Relaxed surfaces of Co13Mn8Sb8 (F-43m)

Miller indices refer to the conventional cell with roughly a = 11.9 Å. A slab's termination, or an adsorbate's site, needn't be the most stable one. Unless it was free, the lattice is the bulk crystal's, which may come from another functional.

A (110) slab (39 Co, 24 Mn and 24 Sb atoms, net moment 133.9 μB), relaxed in r2SCAN with the first 29 atoms held:
87
Lattice="8.3703 0 0 0 11.8373 0 0 0 24.8138" pbc="T T F"
Mn 0 4.473 11.349
Sb 4.185 7.449 11.325
Co 2.07 0 11.374
Co 6.3 0 11.374
Sb 4.185 1.489 11.382
Co 2.088 2.959 11.401
Co 6.283 2.959 11.401
Mn 4.185 4.418 11.366
Co 2.115 5.919 11.418
Co 6.256 5.919 11.418
Sb 0 7.408 11.41
Co 2.097 8.878 11.391
Co 6.273 8.878 11.391
Mn 0 10.336 11.426
Mn 4.185 10.391 11.444
Sb 0 1.53 11.467
Co 0 0.007 13.489
Mn 2.14 1.446 13.489
Mn 6.23 1.446 13.489
Co 4.185 2.991 13.489
Sb 2.022 4.389 13.489
Sb 6.349 4.389 13.489
Co 0 5.912 13.489
Co 4.185 5.919 13.489
Mn 2.062 7.42 13.489
Mn 6.308 7.42 13.489
Co 4.185 8.847 13.489
Sb 2.079 10.348 13.489
Sb 6.291 10.348 13.489
Sb 0 1.408 7.017
Sb 0 7.361 7.139
Sb 4.185 7.457 7.127
Sb 4.185 1.527 7.164
Co 1.989 2.98 7.197
Co 6.381 2.98 7.197
Co 2.171 5.901 7.212
Co 6.199 5.901 7.212
Co 2.048 8.868 7.222
Co 6.323 8.868 7.222
Mn 0 10.356 7.242
Mn 4.185 4.343 7.326
Mn 4.185 10.304 7.276
Co 2.111 11.823 7.251
Co 6.259 11.823 7.251
Mn 0 4.56 7.397
Co 0 0.002 9.329
Co 4.185 0.013 9.311
Mn 2.116 1.503 9.273
Mn 6.254 1.503 9.273
Co 0 2.9 9.31
Sb 2.101 4.427 9.318
Sb 6.27 4.427 9.318
Co 4.185 5.942 9.297
Mn 2.062 7.369 9.287
Mn 6.309 7.369 9.287
Co 0 8.877 9.309
Sb 2.156 10.308 9.298
Sb 6.214 10.308 9.298
Sb 0 1.556 15.465
Mn 0 10.345 15.503
Mn 4.185 10.387 15.498
Sb 4.185 1.487 15.59
Co 2.094 2.98 15.587
Co 6.276 2.98 15.587
Mn 4.185 4.409 15.608
Co 2.114 5.89 15.565
Co 6.256 5.89 15.565
Sb 0 7.41 15.557
Co 2.106 8.915 15.61
Co 6.264 8.915 15.61
Co 2.062 11.811 15.604
Co 6.308 11.811 15.604
Mn 0 4.485 15.653
Sb 4.185 7.454 15.663
Co 0 8.992 17.507
Co 4.185 11.741 17.518
Co 0 0.015 17.569
Mn 2.127 1.485 17.615
Mn 6.244 1.485 17.615
Co 0 2.917 17.611
Co 4.185 5.838 17.554
Mn 2.035 7.361 17.604
Mn 6.335 7.361 17.604
Sb 2.083 4.429 17.767
Sb 6.288 4.429 17.767
Sb 2.129 10.333 17.824
Sb 6.242 10.333 17.824

A (111) slab (26 Co, 16 Mn and 16 Sb atoms, net moment 88.3 μB), relaxed in r2SCAN with the first 21 atoms held:
58
Lattice="8.3703 0 0 -4.1851 7.2489 0 0 0 27.1352" pbc="T T F"
Sb 0 0 11.399
Sb 4.185 0.082 11.444
Sb 2.164 3.583 11.444
Sb 6.207 3.583 11.444
Co 0 2.442 12.252
Co -2.07 6.028 12.252
Co 2.07 6.028 12.252
Mn 2.045 1.181 13.143
Mn 6.325 1.181 13.143
Mn 4.185 4.887 13.143
Mn 0 4.833 13.161
Co 4.185 0.006 13.974
Co 2.097 3.622 13.974
Co 6.273 3.622 13.974
Sb 4.185 2.416 14.746
Sb 0 2.432 14.838
Sb -2.079 6.033 14.838
Sb 2.079 6.033 14.838
Co 2.115 1.221 15.705
Co 6.256 1.221 15.705
Co 4.185 4.807 15.705
Co 0 2.421 7.302
Co -2.089 6.038 7.302
Co 2.089 6.038 7.302
Sb 0 4.833 7.876
Sb 2.095 1.21 7.995
Sb 6.275 1.21 7.995
Sb 4.185 4.829 7.995
Co -2.064 3.641 8.851
Co 2.064 3.641 8.851
Co 0 7.216 8.851
Mn 4.185 2.416 9.59
Mn 0 2.385 9.715
Mn -2.12 6.056 9.715
Mn 2.12 6.056 9.715
Co 2.098 1.211 10.575
Co 6.272 1.211 10.575
Co 0 4.833 10.557
Co 4.185 4.826 10.575
Mn 0 0 16.5
Mn 4.185 0.009 16.482
Mn 2.1 3.62 16.482
Mn 6.27 3.62 16.482
Co 4.185 2.416 17.339
Co 0 2.365 17.409
Co -2.137 6.066 17.409
Co 2.137 6.066 17.409
Sb 0 4.833 17.906
Sb 2.037 1.176 18.42
Sb 6.333 1.176 18.42
Sb 4.185 4.897 18.42
Co -2.081 3.631 18.925
Co 2.081 3.631 18.925
Co 0 7.235 18.925
Mn 4.185 2.416 19.852
Mn 0 2.964 20.005
Mn -1.618 5.767 20.005
Mn 1.618 5.767 20.005

A (100) slab (26 Co, 16 Mn and 16 Sb atoms, net moment 92 μB), relaxed in r2SCAN with the first 29 atoms held:
58
Lattice="8.3703 0 0 0 8.3703 0 0 0 24.7191" pbc="T T F"
Co 4.185 0 10.124
Co 2.115 2.115 10.131
Co 6.256 2.115 10.131
Co 0 4.185 10.137
Co 4.185 4.185 10.131
Co 2.115 6.256 10.131
Co 6.256 6.256 10.131
Sb 2.106 0 11.62
Sb 6.264 0 11.62
Mn 0 2.045 11.577
Mn 4.185 2.062 11.632
Mn 0 6.325 11.577
Mn 4.185 6.308 11.632
Sb 2.022 4.185 11.66
Sb 6.349 4.185 11.66
Co 0 0 13.121
Co 2.088 2.097 13.09
Co 6.283 2.097 13.09
Co 4.185 4.185 13.059
Co 2.088 6.273 13.09
Co 6.283 6.273 13.09
Mn 2.123 0 14.548
Mn 6.248 0 14.548
Sb 0 2.164 14.519
Sb 0 6.207 14.519
Sb 4.185 2.079 14.56
Mn 2.14 4.185 14.603
Mn 6.23 4.185 14.603
Sb 4.185 6.291 14.56
Co 0 0 7.114
Co 2.062 2.031 7.105
Co 6.308 2.031 7.105
Co 4.185 4.185 7.115
Co 2.062 6.34 7.105
Co 6.308 6.34 7.105
Sb 4.185 2.04 8.566
Mn 2.073 4.185 8.608
Mn 6.297 4.185 8.608
Sb 4.185 6.33 8.566
Mn 2.031 0 8.711
Mn 6.339 0 8.711
Sb 0 2.09 8.653
Sb 0 6.281 8.653
Co 0 0 16.013
Co 2.069 2.062 16.049
Co 6.301 2.062 16.049
Co 2.069 6.308 16.049
Co 6.301 6.308 16.049
Co 4.185 0 16.129
Co 0 4.185 16.122
Mn 4.185 2.157 17.428
Mn 4.185 6.213 17.428
Mn 0 2.059 17.497
Mn 0 6.312 17.497
Sb 2.131 4.185 17.582
Sb 6.239 4.185 17.582
Sb 2.08 0 17.688
Sb 6.291 0 17.688

A (311) slab (39 Co, 24 Mn and 24 Sb atoms, net moment 136.3 μB), relaxed in r2SCAN with the first 36 atoms held:
87
Lattice="8.3703 0 0 -4.1851 13.8805 0 0 0 25.4244" pbc="T T F"
Mn 4.185 1.319 10.718
Mn -2.123 8.211 10.709
Mn 2.123 8.211 10.709
Mn 0 1.28 10.761
Co 4.185 12.632 11.146
Co 2.07 5.698 11.184
Co 6.3 5.698 11.184
Sb 2.079 3.151 11.629
Sb 6.291 3.151 11.629
Sb 4.185 10.087 11.606
Sb 0 10.18 11.606
Co 2.097 0.627 12.065
Co 6.273 0.627 12.065
Co 0 7.571 12.067
Co 4.185 7.568 12.073
Mn 0 5.011 12.519
Mn 4.185 5.019 12.462
Mn -2.14 11.973 12.543
Mn 2.14 11.973 12.543
Co -2.07 9.444 12.95
Co 2.07 9.444 12.95
Co 4.185 2.51 12.987
Sb 0 13.838 13.33
Sb 0 0.016 13.402
Sb 2.164 6.919 13.451
Sb 6.207 6.919 13.451
Co 0 11.36 13.845
Co 2.097 4.421 13.853
Co 6.273 4.421 13.853
Mn 2.062 1.902 14.278
Mn 6.308 1.902 14.278
Mn 0 8.851 14.33
Mn 4.185 8.89 14.287
Co 0 6.323 14.715
Co -2.07 13.27 14.753
Co 2.07 13.27 14.753
Mn 2.077 0.624 7.282
Mn 6.294 0.623 7.282
Co -2.094 12.032 7.666
Co 2.094 12.032 7.666
Sb 0 2.514 7.9
Sb 4.185 2.53 8.014
Sb -2.086 9.498 7.997
Sb 2.086 9.498 7.997
Co 0 13.865 8.452
Co -2.038 7.032 8.589
Co 2.038 7.032 8.589
Co 4.185 13.826 8.558
Mn 4.185 11.334 8.925
Mn 0 11.355 8.9
Mn 2.142 4.372 8.982
Mn 6.229 4.372 8.982
Co 2.056 1.864 9.427
Co 6.314 1.864 9.428
Co 0 8.794 9.384
Sb 0 6.231 9.725
Sb 4.185 6.365 9.773
Sb -1.992 13.209 9.916
Sb 1.992 13.209 9.915
Co 0 3.748 10.226
Co -2.099 10.712 10.302
Co 2.099 10.712 10.302
Sb 0 3.795 15.158
Sb 4.185 3.865 15.157
Sb -2.117 10.711 15.206
Sb 2.117 10.711 15.206
Co 4.185 1.221 15.599
Co -2.094 8.197 15.616
Co 2.094 8.197 15.616
Co 0 1.269 15.665
Mn 0 12.542 15.968
Mn 4.185 12.637 16.13
Mn 2.023 5.669 16.176
Mn 6.347 5.669 16.176
Co 2.13 3.146 16.481
Co 6.241 3.146 16.48
Co 4.185 10.176 16.625
Sb 4.185 7.538 16.941
Sb 0 7.668 16.913
Sb 2.034 0.675 17.134
Sb 6.336 0.675 17.134
Co -2.046 11.997 17.386
Co 2.046 11.997 17.386
Co 4.185 4.974 17.469
Mn 4.185 2.465 17.74
Mn 0 2.787 17.721
Co 0 13.401 18.172
